Relaxed structures: amorphous Sb40Ge27Te33

A learned potential made each cell by melting and quenching, and DFT then relaxed it at 0 K.

A cell of the glass, with its volume free (27 Ge, 40 Sb and 33 Te atoms), relaxed in r2SCAN+rVV10:
100
Lattice="14.6507 0 0 0 14.6507 0 0 0 14.6507" pbc="T T T"
Ge 9.367 10.462 0.065
Sb 4.486 14.383 0.201
Sb 7.081 11.87 0.378
Te 2.296 1.572 0.458
Te 9.106 1.257 0.634
Sb 3.743 5.6 0.87
Te 14.522 12.327 1.006
Sb 11.782 13.371 0.987
Te 3.09 10.087 1.057
Sb 5.84 9.351 1.381
Te 0.418 6.66 1.653
Sb 0.243 0.388 2.097
Sb 12.787 8.792 2.152
Ge 9.37 3.307 2.318
Ge 11.52 4.571 2.312
Te 10.568 10.785 2.447
Te 5.899 1.691 2.638
Sb 8.549 7.504 2.646
Sb 7.176 4.857 2.71
Ge 7.966 14.563 2.743
Ge 2.164 8.454 3.115
Sb 1.119 4.366 3.22
Ge 11.1 6.869 3.154
Te 4.449 6.979 3.258
Sb 6.871 10.955 3.548
Te 4.509 12.481 3.491
Sb 13.26 2.971 3.551
Te 1.975 0.339 4.307
Te 9.514 1.598 4.404
Te 12.749 13.721 4.481
Te 14.069 9.631 4.775
Ge 5.109 1.319 5.099
Te 3.907 3.665 5.51
Sb 3.545 9.929 5.584
Ge 0.767 12.933 5.615
Sb 1.328 5.903 5.652
Sb 11.241 6.379 5.752
Sb 11.572 11.121 5.782
Ge 5.458 13.474 5.818
Ge 7.386 2.138 5.928
Ge 13.728 7.327 5.937
Te 6.285 9.468 5.905
Te 7.92 4.682 5.987
Te 9.171 12.979 5.96
Sb 12.641 3.267 6.368
Ge 12.687 0.559 6.609
Te 9.939 8.687 6.824
Te 3.341 12.341 7.129
Sb 2.175 2 7.162
Sb 5.711 6.166 7.167
Ge 0.394 4.055 7.346
Ge 10.544 14.461 7.679
Sb 3.177 8.118 7.925
Te 0.028 14.191 7.966
Sb 8.372 1.188 8.241
Ge 13.827 7.68 8.372
Te 0.868 9.79 8.366
Sb 8.326 11.454 8.438
Sb 12.6 11.384 8.581
Sb 4.638 2.124 8.77
Te 9.52 4.961 9.033
Sb 6.543 13.739 9.01
Sb 7.577 7.214 9.234
Ge 0.127 5.548 9.336
Sb 4.308 4.881 9.351
Sb 11.613 8.748 9.439
Ge 10.439 12.736 9.425
Te 4.969 9.429 9.758
Te 12.345 2.363 9.939
Ge 2.234 6.48 10.319
Sb 8.028 2.915 10.462
Te 3.379 13.279 10.484
Ge 13.14 4.653 11.008
Ge 3.765 1.149 11.089
Ge 1.292 10.197 11.076
Te 1.174 1.764 11.171
Sb 6.266 5.639 11.315
Te 8.768 10.266 11.283
Sb 10.82 6.069 11.364
Te 14.21 12.352 11.401
Te 13.85 8.569 11.696
Ge 9.55 12.798 11.746
Ge 7.108 13.759 11.656
Sb 10.442 1.673 11.909
Sb 5.364 8.176 12.343
Te 2.477 4.912 12.534
Sb 5.916 11.465 12.459
Sb 5.882 1.318 12.805
Ge 0.722 14.399 13.1
Sb 3.214 12.372 13.173
Sb 14.409 3.722 13.274
Sb 9.871 4.147 13.272
Ge 13.305 10.777 13.364
Ge 11.024 11.855 13.523
Sb 2.806 7.653 13.659
Te 12.956 0.975 13.821
Te 11.665 7.434 14.261
Sb 8.819 7.812 14.449
Ge 12.14 4.783 14.589
Te 6.359 4.934 14.613

A cell of the glass, with its volume free (27 Ge, 40 Sb and 33 Te atoms), relaxed in r2SCAN+rVV10:
100
Lattice="14.6206 0 0 0 14.6206 0 0 0 14.6206" pbc="T T T"
Ge 13.812 0.895 0.045
Sb 7.998 10.658 0.125
Sb 4.747 4.221 0.176
Te 8.269 5.39 0.332
Sb 1.189 6.664 0.285
Ge 1.187 13.965 0.332
Ge 11.604 14.559 0.801
Sb 10.992 6.093 0.962
Te 11.419 10.439 1.133
Ge 14.013 3.092 1.205
Te 0.561 11.635 1.512
Te 6.78 12.964 1.673
Te 3.191 0.057 1.892
Te 10.156 1.779 2.015
Sb 6.221 7.426 2.021
Sb 2.968 5.309 2.099
Ge 11.846 3.775 2.215
Te 5.903 2.581 2.296
Te 8.54 9.009 2.441
Ge 11.621 12.759 2.547
Te 14.196 6.988 2.702
Sb 4.093 12.091 2.849
Sb 1.42 2.885 2.902
Ge 11.988 8.541 3.091
Sb 2.205 8.384 3.43
Ge 13.892 12.809 3.624
Sb 7.84 4.592 3.711
Te 5.153 9.061 4.281
Sb 13.825 1.272 4.551
Te 9.95 13.059 4.622
Ge 12.398 3.581 4.653
Sb 13.117 10.428 4.723
Te 4.499 2.791 4.777
Sb 8.37 1.92 5.034
Ge 5.475 5.259 5.002
Ge 7.661 11.519 5.114
Te 5.466 13.311 5.079
Te 9.959 6.231 5.2
Ge 3.526 6.939 5.266
Ge 0.944 9.7 5.391
Te 2.122 12.032 5.401
Sb 1.497 4.572 5.455
Sb 13.526 5.81 5.71
Ge 10.597 2.813 6.17
Sb 9.275 8.842 6.159
Ge 0.612 2.281 6.574
Ge 4.405 11.16 6.583
Sb 12.816 13.662 6.66
Te 2.709 0.78 7.242
Sb 11.992 9.236 7.244
Te 6.311 5.781 7.443
Ge 11.735 1.222 7.698
Te 7.408 1.892 7.691
Sb 7.916 12.541 7.726
Te 0.855 8.747 7.812
Sb 10.02 4.798 7.876
Sb 3.597 7.725 7.892
Ge 5.722 14.33 7.886
Sb 11.101 11.776 8.236
Sb 2.466 5.159 8.437
Sb 12.859 5.276 8.515
Ge 4.885 3.731 8.599
Sb 0.399 13.09 8.629
Sb 8.519 7.779 8.736
Sb 13.743 2.561 8.814
Te 3.67 12.097 9.039
Ge 7.616 10.303 9.203
Te 10.101 0.389 9.655
Sb 2.886 1.825 9.922
Te 11.165 8.197 9.965
Ge 9.423 2.948 10.408
Sb 13.099 11.785 10.368
Te 5.33 0.334 10.561
Ge 0.95 0.06 10.772
Sb 1.122 6.04 10.768
Sb 5.421 10.612 10.755
Sb 9.79 10.609 10.87
Te 5.623 4.394 11.114
Ge 7.079 2.232 11.331
Ge 11.987 14.047 11.351
Sb 13.627 1.463 12.007
Sb 5.945 7.813 12.024
Ge 0.972 3.64 12.084
Sb 2.329 9.426 12.111
Te 7.185 12.386 12.129
Sb 8.33 6.243 12.23
Sb 3.233 6.722 12.635
Te 2.013 13.066 12.579
Te 10.611 3 12.816
Sb 12.018 5.479 12.91
Te 14.21 8.841 12.926
Te 9.579 8.722 13.107
Te 2.946 2.426 13.444
Te 10.408 13.427 13.369
Sb 13.423 11.394 13.822
Te 7.361 1.522 13.894
Ge 14.349 4.64 13.973
Sb 5.505 13.974 13.994
Ge 5.876 8.993 14.426
Te 3.582 10.261 14.558

A cell of the glass, with its volume free (27 Ge, 40 Sb and 33 Te atoms), relaxed in r2SCAN+rVV10:
100
Lattice="14.6727 0 0 0 14.6727 0 0 0 14.6727" pbc="T T T"
Te 12.556 5.981 0.044
Sb 14.558 1.428 0.434
Sb 0.801 11.769 0.372
Te 6.907 5.599 0.481
Ge 7.309 12.287 0.494
Sb 9.708 8.447 0.721
Ge 7.364 9.804 0.67
Sb 0.332 7.934 0.826
Sb 6.619 1.338 0.872
Sb 11.868 0.619 1.272
Sb 1.606 5.383 1.35
Sb 10.03 4.443 1.512
Sb 11.303 10.81 1.558
Te 3.896 12.842 1.74
Sb 2.566 1.905 1.769
Sb 2.714 9.337 1.899
Ge 12.128 3.071 2.531
Ge 8.155 2.796 2.606
Sb 6.664 13.932 2.875
Te 14.298 4.473 3.231
Te 3.382 6.81 3.168
Ge 7.307 9.598 3.175
Te 14.355 13.736 3.159
Ge 2.274 14.372 3.306
Te 12.519 8.583 3.513
Te 9.233 0.521 3.621
Sb 3.906 3.305 4.036
Te 9.064 11.397 3.995
Te 8.545 7.359 4.196
Te 1.44 10.586 4.153
Sb 6.696 4.336 4.29
Ge 5.305 1.004 4.502
Te 5.267 9.729 4.821
Ge 1.416 7.717 5.014
Te 11.546 2.848 5.124
Ge 13.642 10.395 5.315
Sb 10.483 9.306 5.421
Ge 13.672 14.524 5.618
Sb 3.466 14.139 5.717
Ge 14.077 2.363 5.988
Ge 6.701 2.335 6.059
Ge 6.699 7.933 6.099
Te 11.382 13.267 6.168
Te 1.1 5.19 6.323
Te 4.915 6.082 6.622
Sb 8.877 0.903 6.66
Sb 2.6 2.057 6.666
Te 11.711 6.45 6.704
Te 0.571 13.058 7.244
Te 2.572 8.703 7.327
Sb 6.764 13.677 7.299
Ge 14.632 9.046 7.413
Te 8.456 5.129 7.531
Ge 14.109 6.644 7.702
Te 8.061 9.298 7.837
Ge 10.896 3.973 7.916
Sb 5.079 2.513 8.148
Te 13.251 1.847 8.53
Sb 3.136 11.616 8.893
Sb 8.732 12.365 8.894
Sb 12.319 13.562 8.882
Sb 9.744 7.202 9.027
Sb 1.199 0.555 9.157
Sb 5.636 5.216 9.223
Te 11.683 10.461 9.229
Ge 6.193 0.429 9.569
Te 9.043 2.145 9.564
Ge 14.157 9.714 9.762
Te 3.095 6.208 9.95
Sb 14.351 5.424 10.073
Te 4.685 9.766 10.399
Te 3.79 13.988 10.381
Sb 9.995 14.364 10.594
Sb 11.544 5.013 10.655
Ge 1.021 11.462 10.65
Sb 7.59 11.017 11.126
Sb 14.309 13.672 11.234
Ge 14.133 7.792 11.348
Te 7.943 7.306 11.549
Te 2.195 2.418 11.836
Sb 12.141 2.489 11.961
Te 6.761 3.057 12.034
Sb 10.466 11.153 11.952
Ge 12.02 7.068 12.442
Sb 2.928 5.093 12.513
Ge 10.045 8.567 12.732
Ge 1.926 10.704 12.839
Ge 4.404 10.831 12.81
Sb 6.154 12.926 12.804
Sb 1.596 8.049 12.926
Ge 8.563 4.985 13.025
Sb 14.533 3.623 13.194
Ge 8.128 0.823 13.268
Sb 1.361 14.219 13.519
Te 13.131 10.54 13.98
Sb 10.28 2.351 14.184
Sb 4.97 3.815 14.215
Te 5.211 8.718 14.245
Te 9.8 12.81 14.471
Ge 4.017 0.289 14.663

A cell of the glass, with its volume free (27 Ge, 40 Sb and 33 Te atoms), relaxed in r2SCAN+rVV10:
100
Lattice="14.7066 0 0 0 14.7066 0 0 0 14.7066" pbc="T T T"
Sb 3.491 5.688 0.065
Ge 13.655 3.71 0.282
Te 8.439 8.673 0.332
Sb 9.945 1.504 0.4
Ge 4.397 8.112 0.534
Te 7.6 4.607 0.915
Sb 14.591 12.966 1.299
Sb 8.637 11.604 1.446
Ge 1.31 6.476 1.451
Te 2.056 0.046 1.593
Te 11.839 10.609 1.665
Sb 5.731 12.075 1.722
Sb 12.3 2.078 1.942
Sb 1.121 10.473 2.09
Sb 6.806 1.571 2.312
Te 4.317 2.859 2.354
Te 0.474 4.171 2.354
Te 11.112 6.521 2.369
Ge 7.664 7.21 2.573
Ge 5.311 8.049 2.769
Ge 13.544 8.723 2.761
Te 9.473 13.856 3.311
Ge 11.332 4.164 3.425
Ge 5.705 14.118 3.505
Ge 5.122 10.331 3.613
Sb 1.575 7.661 3.877
Te 13.638 13.636 3.959
Sb 4.035 6.19 4.24
Te 8.779 9.215 4.241
Sb 3.083 14.1 4.168
Sb 11.682 11.577 4.296
Sb 2.681 11.218 4.416
Te 9.095 3.27 4.581
Sb 7.336 5.416 5.019
Ge 7.512 13.274 5.008
Ge 6.951 10.85 5.204
Ge 12.821 4.513 5.397
Te 13.119 9.273 5.426
Ge 0.302 5.816 5.465
Te 2.114 3.873 5.787
Te 13.597 2.094 6.118
Sb 9.219 7.242 6.319
Sb 0.245 12.014 6.44
Te 4.215 7.94 6.482
Sb 10.752 0.379 6.912
Te 4.953 2.057 6.988
Sb 1.592 14.629 6.981
Sb 10.341 10.709 7.334
Ge 8.252 14.119 7.274
Ge 6.219 4.361 7.38
Te 11.386 5.034 7.538
Sb 6.124 10.548 7.723
Sb 12.306 12.771 7.828
Te 3.918 13.253 7.807
Te 0.309 6.71 7.978
Ge 2.316 5.068 8.078
Ge 4.548 6.048 8.268
Te 7.527 8.145 8.405
Ge 6.789 1.013 8.559
Sb 13.189 3.167 8.75
Te 0.978 10.561 8.775
Sb 8.313 12.049 8.948
Sb 11.529 8.696 9.028
Te 7.943 3.359 9.128
Te 11.07 1.348 9.554
Te 0.258 14.665 9.552
Te 2.228 3.261 9.924
Sb 2.148 12.74 10.394
Te 4.167 9.545 10.563
Sb 11.557 12.392 10.588
Sb 6.08 13.997 10.599
Ge 4.464 6.883 10.689
Sb 13.302 10.114 10.887
Sb 9.494 9.136 10.988
Te 13.311 5.684 11.234
Te 8.971 6.341 11.23
Te 3.824 0.684 11.493
Ge 0.983 4.63 11.734
Ge 8.415 2.315 11.782
Ge 6.466 6.475 12.125
Sb 13.044 14.297 12.123
Sb 5.973 10.811 12.343
Ge 2.558 6.448 12.397
Sb 1.282 8.801 12.599
Ge 7.756 0.025 12.674
Te 10.725 3.141 12.939
Te 0.37 12.417 12.865
Te 11.48 9.302 13.048
Sb 6.529 3.923 13.13
Te 0.52 2.512 13.262
Sb 9.113 12.465 13.375
Ge 6.249 8.456 13.659
Ge 12.799 5.798 13.826
Sb 4.16 2.353 14.016
Sb 3.94 12.116 14.096
Sb 10.079 5.945 14.244
Sb 11.401 13.788 14.521
Sb 5.944 0.221 14.607
Sb 14.213 7.872 14.693
Ge 2.706 9.816 14.657

A cell of the glass, with its volume free (27 Ge, 40 Sb and 33 Te atoms), relaxed in r2SCAN+rVV10:
100
Lattice="14.5845 0 0 0 14.5845 0 0 0 14.5845" pbc="T T T"
Te 12.163 12.849 0.125
Te 4.783 3.756 0.305
Ge 11.401 3.579 0.743
Sb 3.472 11.275 0.701
Ge 9.64 13.659 0.723
Te 8.947 5.055 0.866
Sb 2.508 1.098 0.996
Sb 0.467 6.597 0.987
Sb 11.123 8.965 1.322
Te 0.909 10.5 1.613
Ge 6.643 11.529 1.588
Te 8.153 1.314 1.994
Sb 1.105 3.793 1.975
Sb 3.574 7 2.112
Sb 6.432 7.595 2.163
Te 9.234 11.482 2.349
Te 12.017 1.359 2.374
Ge 6.461 13.943 2.451
Ge 9.881 6.909 2.598
Sb 0.778 13.935 2.584
Sb 6.9 3.963 2.733
Ge 4.268 0.334 2.88
Ge 13.756 7.062 3.346
Ge 5.681 9.939 3.353
Te 11.727 5.432 3.708
Te 12.773 9.443 3.681
Sb 13.693 2.909 3.978
Te 3.063 12.888 3.997
Sb 2.818 5.018 4.056
Sb 3.188 9.017 4.236
Sb 11.527 13.225 4.383
Sb 4.452 2.547 4.499
Sb 8.069 7.141 4.575
Ge 7.437 13.225 4.625
Ge 0.577 0.865 4.782
Sb 8.537 4.327 5.126
Sb 7.547 10.56 5.197
Sb 9.375 0.308 5.409
Te 0.718 6.719 5.379
Te 4.722 7.232 5.914
Ge 13.475 14.084 6.022
Ge 2.388 1.895 6.141
Te 0.518 12.072 6.491
Te 12.05 3.19 6.573
Sb 6.042 4.02 6.597
Te 10.886 11.343 6.604
Sb 5.978 14.337 6.648
Sb 13.722 9.59 7.092
Te 3.645 10.869 7.237
Ge 9.188 8.495 7.364
Te 11.532 7.107 7.474
Sb 0.921 3.769 7.614
Ge 9.43 13.287 7.613
Sb 3.288 14.438 7.612
Ge 12.689 1.012 7.814
Sb 6.301 10.166 7.811
Ge 6.724 1.908 8.094
Ge 3.367 7.092 8.198
Te 7.671 6.282 8.423
Ge 1.129 8.167 8.439
Ge 7.135 12.656 8.382
Sb 3.446 4.475 8.793
Sb 9.978 4.538 8.812
Ge 10.652 0.259 9.071
Sb 0.269 1.498 9.346
Ge 2.395 12.107 9.389
Sb 14.238 6.172 9.494
Sb 4.531 1.515 9.638
Te 13.417 10.379 9.843
Te 9.286 9.707 9.937
Sb 8.734 1.968 9.956
Ge 12.028 7.756 10.089
Ge 1.452 9.859 10.173
Te 4.706 7.929 10.295
Te 12.92 3.016 10.738
Sb 6.353 14.075 10.651
Te 12.142 13.609 10.857
Te 4.571 11.842 11.091
Sb 8.073 7.372 11.154
Te 6.608 4.064 11.289
Ge 2.741 4.788 11.384
Te 10.39 5.626 11.423
Te 2.164 2.33 12.191
Sb 0.632 6.168 12.202
Ge 1.489 8.717 12.363
Sb 10.785 11.086 12.475
Te 0.502 12.543 12.547
Sb 4.866 5.763 12.686
Sb 8.618 12.986 12.861
Ge 12.402 0.458 13.118
Sb 14.108 2.712 13.281
Sb 3.093 13.371 13.283
Te 10.213 1.968 13.39
Te 5.807 0.393 13.498
Sb 6.823 10.839 13.535
Te 3.79 9.016 13.606
Ge 7.055 2.747 13.71
Te 8.994 8.963 13.701
Sb 14.204 10.072 13.708
Te 12.438 6.826 14.338

A cell of the glass, with its volume free (27 Ge, 40 Sb and 33 Te atoms), relaxed in r2SCAN+rVV10:
100
Lattice="14.6854 0 0 0 14.6854 0 0 0 14.6854" pbc="T T T"
Ge 1.151 11.47 0.03
Te 11.935 12.606 0.334
Ge 2.99 13.13 0.327
Te 12.407 4.682 0.415
Sb 6.273 9.297 0.432
Ge 6.475 5.444 0.64
Ge 0.702 7.718 1.138
Sb 10.292 6.784 1.218
Te 0.257 1.185 1.258
Ge 12.438 10.211 1.31
Te 9.924 1.396 1.469
Te 2.396 4.364 1.501
Te 6.014 3.102 1.824
Ge 0.149 10.032 1.772
Ge 2.911 6.875 1.877
Sb 7.626 7.402 2.127
Sb 6.808 12.8 2.096
Ge 13.737 6.234 2.241
Te 4.107 13.637 2.696
Ge 10.173 3.742 2.813
Sb 7.872 0.562 3.192
Sb 0.145 4.058 3.343
Sb 1.008 14.196 3.427
Te 4.945 9.852 3.59
Ge 11.522 9.854 3.552
Te 9.026 10.664 3.624
Sb 11.692 7.175 3.747
Sb 12.768 13.979 3.958
Ge 3.472 7.627 4.256
Sb 0.62 10.196 4.38
Te 12.152 2.958 4.574
Ge 7.18 8.577 4.612
Te 8.1 3.645 4.661
Sb 3.54 3.499 4.844
Ge 12.985 11.388 4.808
Te 5.393 6.03 5.106
Sb 9.902 14.518 5.138
Te 1.273 1.552 5.415
Te 1.437 5.333 5.554
Te 6.272 12.979 5.652
Sb 9.31 6.008 5.86
Sb 8.954 12.08 6.409
Te 1.857 12.34 6.409
Ge 11.223 4.325 6.617
Ge 4.316 10.916 6.558
Sb 13.346 14.32 6.812
Sb 8.286 1.335 6.972
Te 2.888 8.555 7.166
Sb 5.092 3.082 7.267
Sb 14.64 8.26 7.297
Te 11.188 8.37 7.325
Sb 12.246 11.692 7.371
Ge 5.013 6.849 7.893
Sb 1.612 0.056 8.143
Ge 10.338 2.587 8.06
Sb 13.201 5.344 8.11
Ge 5.856 13.66 8.188
Sb 7.885 5.777 8.388
Ge 4.233 0.84 8.454
Te 7.479 9.805 8.506
Ge 12.309 1.292 8.67
Sb 0.159 10.985 8.655
Sb 3.575 4.77 8.947
Te 8.39 13.811 8.966
Sb 14.362 2.884 9.289
Te 4.383 11.74 9.296
Sb 9.422 8.018 9.501
Ge 2.415 9.274 9.844
Te 0.716 7.167 9.892
Sb 9.442 4.034 10.056
Sb 7 2.179 10.498
Sb 11.742 5.887 10.61
Te 4.626 7.985 10.706
Te 1.619 13.264 10.71
Sb 11.594 14.425 10.726
Ge 6.204 10.197 10.834
Sb 5.712 4.787 10.913
Te 10.817 10.863 10.928
Te 4.467 0.829 11.05
Ge 12.96 3.636 11.471
Sb 13.517 10.264 11.455
Sb 14.197 14.619 12.047
Ge 12.993 7.809 12.51
Sb 11.396 1.803 12.738
Te 7.83 8.484 12.766
Te 3.739 4.296 12.895
Te 8.462 13.867 12.981
Sb 8.414 2.114 13.099
Te 2.321 9.774 13.103
Sb 0.86 7.178 13.214
Ge 13.918 12.277 13.318
Te 8.31 5.204 13.43
Te 4.807 12.237 13.391
Te 14.663 4.123 13.463
Sb 9.722 10.553 13.496
Sb 2.271 0.803 13.995
Sb 5.1 1.89 14.121
Sb 4.485 7.065 14.368
Ge 11.457 8.668 14.362
Ge 6.383 14.035 14.484
